Relaxed structures: Cu3Au(111) on Ta2O5(100) (B-type pentoxide structure)

The metal film is strained to fit the substrate, and the learned potential PET-MAD placed it. DFT then relaxed the substrate's upper half and the film's two nearest planes, with the rest of the film rigid.

The substrate's slab alone (100 O and 40 Ta atoms), relaxed in r2SCAN+rVV10:
140
Lattice="4.8457 0 0 0 27.5612 0 0 0 31.3922" pbc="T T F"
O 0.146 0.429 5.5
O 4.702 3.185 5.5
O 0.146 5.942 5.5
O 4.702 8.697 5.5
O 0.146 11.454 5.5
O 4.702 14.21 5.5
O 0.146 16.966 5.5
O 4.702 19.722 5.5
O 0.146 22.478 5.5
O 4.702 25.234 5.5
O 2.558 0.17 6.339
Ta 3.768 1.677 6.302
O 2.29 2.927 6.341
Ta 1.079 4.433 6.303
O 2.558 5.682 6.339
Ta 3.768 7.189 6.302
O 2.29 8.439 6.341
Ta 1.079 9.945 6.303
O 2.558 11.194 6.339
Ta 3.768 12.701 6.302
O 2.29 13.951 6.341
Ta 1.079 15.458 6.303
O 2.558 16.707 6.339
Ta 3.768 18.213 6.302
O 2.29 19.464 6.341
Ta 1.079 20.97 6.303
O 2.558 22.219 6.339
Ta 3.768 23.726 6.302
O 2.29 24.976 6.341
Ta 1.079 26.482 6.303
O 4.359 1.773 8.095
O 0.487 4.529 8.094
O 4.359 7.285 8.095
O 0.487 10.042 8.094
O 4.359 12.797 8.095
O 0.487 15.554 8.094
O 4.359 18.309 8.095
O 0.487 21.066 8.094
O 4.359 23.822 8.095
O 0.487 26.578 8.094
O 2.145 0.889 9.439
O 2.701 3.645 9.439
O 2.145 6.401 9.439
O 2.701 9.157 9.439
O 2.145 11.913 9.439
O 2.701 14.669 9.439
O 2.145 17.425 9.439
O 2.701 20.181 9.439
O 2.145 22.938 9.439
O 2.701 25.694 9.439
Ta 3.649 2.117 9.828
Ta 1.196 4.873 9.827
Ta 3.649 7.629 9.828
Ta 1.196 10.385 9.827
Ta 3.649 13.141 9.828
Ta 1.196 15.897 9.827
Ta 3.649 18.653 9.828
Ta 1.196 21.409 9.827
Ta 3.649 24.166 9.828
Ta 1.196 26.922 9.827
O 4.495 0.32 10.637
O 0.35 3.076 10.637
O 4.495 5.832 10.637
O 0.35 8.588 10.637
O 4.495 11.344 10.637
O 0.35 14.1 10.637
O 4.495 16.856 10.637
O 0.35 19.612 10.637
O 4.495 22.369 10.637
O 0.35 25.125 10.637
O 2.773 2.011 11.747
O 2.073 4.767 11.747
O 2.773 7.523 11.747
O 2.073 10.279 11.747
O 2.773 13.035 11.747
O 2.073 15.791 11.747
O 2.773 18.547 11.747
O 2.073 21.304 11.747
O 2.773 24.06 11.747
O 2.073 26.816 11.747
Ta 3.619 0.215 12.556
Ta 1.227 2.971 12.556
Ta 3.619 5.727 12.556
Ta 1.227 8.483 12.556
Ta 3.619 11.24 12.556
Ta 1.227 13.995 12.556
Ta 3.619 16.752 12.556
Ta 1.227 19.508 12.556
Ta 3.619 22.264 12.556
Ta 1.227 25.02 12.556
O 0.277 1.443 12.945
O 4.569 4.199 12.945
O 0.277 6.955 12.945
O 4.569 9.711 12.945
O 0.277 12.467 12.945
O 4.569 15.224 12.945
O 0.277 17.98 12.945
O 4.569 20.736 12.945
O 0.277 23.492 12.945
O 4.569 26.248 12.945
O 2.909 0.555 14.289
O 1.937 3.311 14.289
O 2.909 6.067 14.289
O 1.937 8.824 14.289
O 2.909 11.58 14.289
O 1.937 14.336 14.289
O 2.909 17.092 14.289
O 1.937 19.848 14.289
O 2.909 22.604 14.289
O 1.937 25.36 14.289
O 4.713 2.155 16.042
O 0.135 4.912 16.042
O 4.713 7.668 16.042
O 0.135 10.424 16.042
O 4.713 13.18 16.042
O 0.135 15.937 16.042
O 4.713 18.692 16.042
O 0.135 21.449 16.042
O 4.713 24.204 16.042
O 0.135 26.961 16.042
Ta 3.502 0.65 16.079
Ta 1.345 3.406 16.079
Ta 3.502 6.162 16.079
Ta 1.345 8.918 16.079
Ta 3.502 11.674 16.079
Ta 1.345 14.431 16.079
Ta 3.502 17.186 16.079
Ta 1.345 19.943 16.079
Ta 3.502 22.699 16.079
Ta 1.345 25.455 16.079
O 2.28 1.897 16.882
O 2.569 4.653 16.882
O 2.28 7.409 16.882
O 2.569 10.165 16.882
O 2.28 12.921 16.882
O 2.569 15.677 16.882
O 2.28 18.434 16.882
O 2.569 21.189 16.882
O 2.28 23.946 16.882
O 2.569 26.701 16.882

The strained film alone (24 Au and 72 Cu atoms), relaxed in r2SCAN+rVV10:
96
Lattice="4.8457 0 0 0 27.5612 0 0 0 31.3922" pbc="T T F"
Au 0.509 0.349 18.931
Au 2.932 4.943 18.931
Au 0.509 9.536 18.931
Au 2.932 14.13 18.931
Au 0.509 18.723 18.931
Au 2.932 23.317 18.931
Cu 2.932 0.293 19.071
Cu 1.712 2.653 19.053
Cu 4.157 2.655 19.053
Cu 0.509 4.887 19.071
Cu 1.734 7.248 19.053
Cu 4.135 7.247 19.053
Cu 2.932 9.48 19.071
Cu 1.712 11.84 19.053
Cu 4.157 11.842 19.053
Cu 0.509 14.074 19.071
Cu 1.734 16.435 19.053
Cu 4.135 16.434 19.053
Cu 2.932 18.667 19.071
Cu 1.712 21.027 19.053
Cu 4.157 21.029 19.053
Cu 0.509 23.261 19.071
Cu 1.734 25.622 19.053
Cu 4.135 25.621 19.053
Cu 0.514 1.789 21.202
Au 2.937 1.799 21.248
Cu 1.729 4.097 21.218
Cu 4.145 4.097 21.221
Au 0.514 6.392 21.248
Cu 2.937 6.383 21.202
Cu 1.722 8.691 21.221
Cu 4.152 8.691 21.218
Cu 0.514 10.976 21.202
Au 2.937 10.986 21.248
Cu 1.729 13.285 21.218
Cu 4.144 13.285 21.221
Au 0.514 15.579 21.248
Cu 2.937 15.57 21.202
Cu 1.722 17.878 21.221
Cu 4.152 17.878 21.218
Cu 0.514 20.163 21.202
Au 2.937 20.173 21.248
Cu 1.729 22.472 21.218
Cu 4.144 22.472 21.221
Au 0.514 24.766 21.248
Cu 2.937 24.757 21.202
Cu 1.722 27.065 21.221
Cu 4.152 27.065 21.218
Cu 1.728 0.966 23.438
Cu 4.151 0.966 23.438
Au 0.517 3.263 23.438
Cu 2.94 3.263 23.438
Cu 1.728 5.56 23.438
Cu 4.151 5.56 23.438
Cu 0.517 7.856 23.438
Au 2.94 7.856 23.438
Cu 1.728 10.153 23.438
Cu 4.151 10.153 23.438
Au 0.517 12.45 23.438
Cu 2.94 12.45 23.438
Cu 1.728 14.747 23.438
Cu 4.151 14.747 23.438
Cu 0.517 17.043 23.438
Au 2.94 17.043 23.438
Cu 1.728 19.34 23.438
Cu 4.151 19.34 23.438
Au 0.517 21.637 23.438
Cu 2.94 21.637 23.438
Cu 1.728 23.934 23.438
Cu 4.151 23.934 23.438
Cu 0.517 26.231 23.438
Au 2.94 26.231 23.438
Au 0.517 0.2 25.584
Cu 2.94 0.2 25.584
Cu 1.728 2.497 25.584
Cu 4.151 2.497 25.584
Cu 0.517 4.794 25.584
Au 2.94 4.794 25.584
Cu 1.728 7.091 25.584
Cu 4.151 7.091 25.584
Au 0.517 9.388 25.584
Cu 2.94 9.388 25.584
Cu 1.728 11.684 25.584
Cu 4.151 11.684 25.584
Cu 0.517 13.981 25.584
Au 2.94 13.981 25.584
Cu 1.728 16.278 25.584
Cu 4.151 16.278 25.584
Au 0.517 18.575 25.584
Cu 2.94 18.575 25.584
Cu 1.728 20.871 25.584
Cu 4.151 20.871 25.584
Cu 0.517 23.168 25.584
Au 2.94 23.168 25.584
Cu 1.728 25.465 25.584
Cu 4.151 25.465 25.584
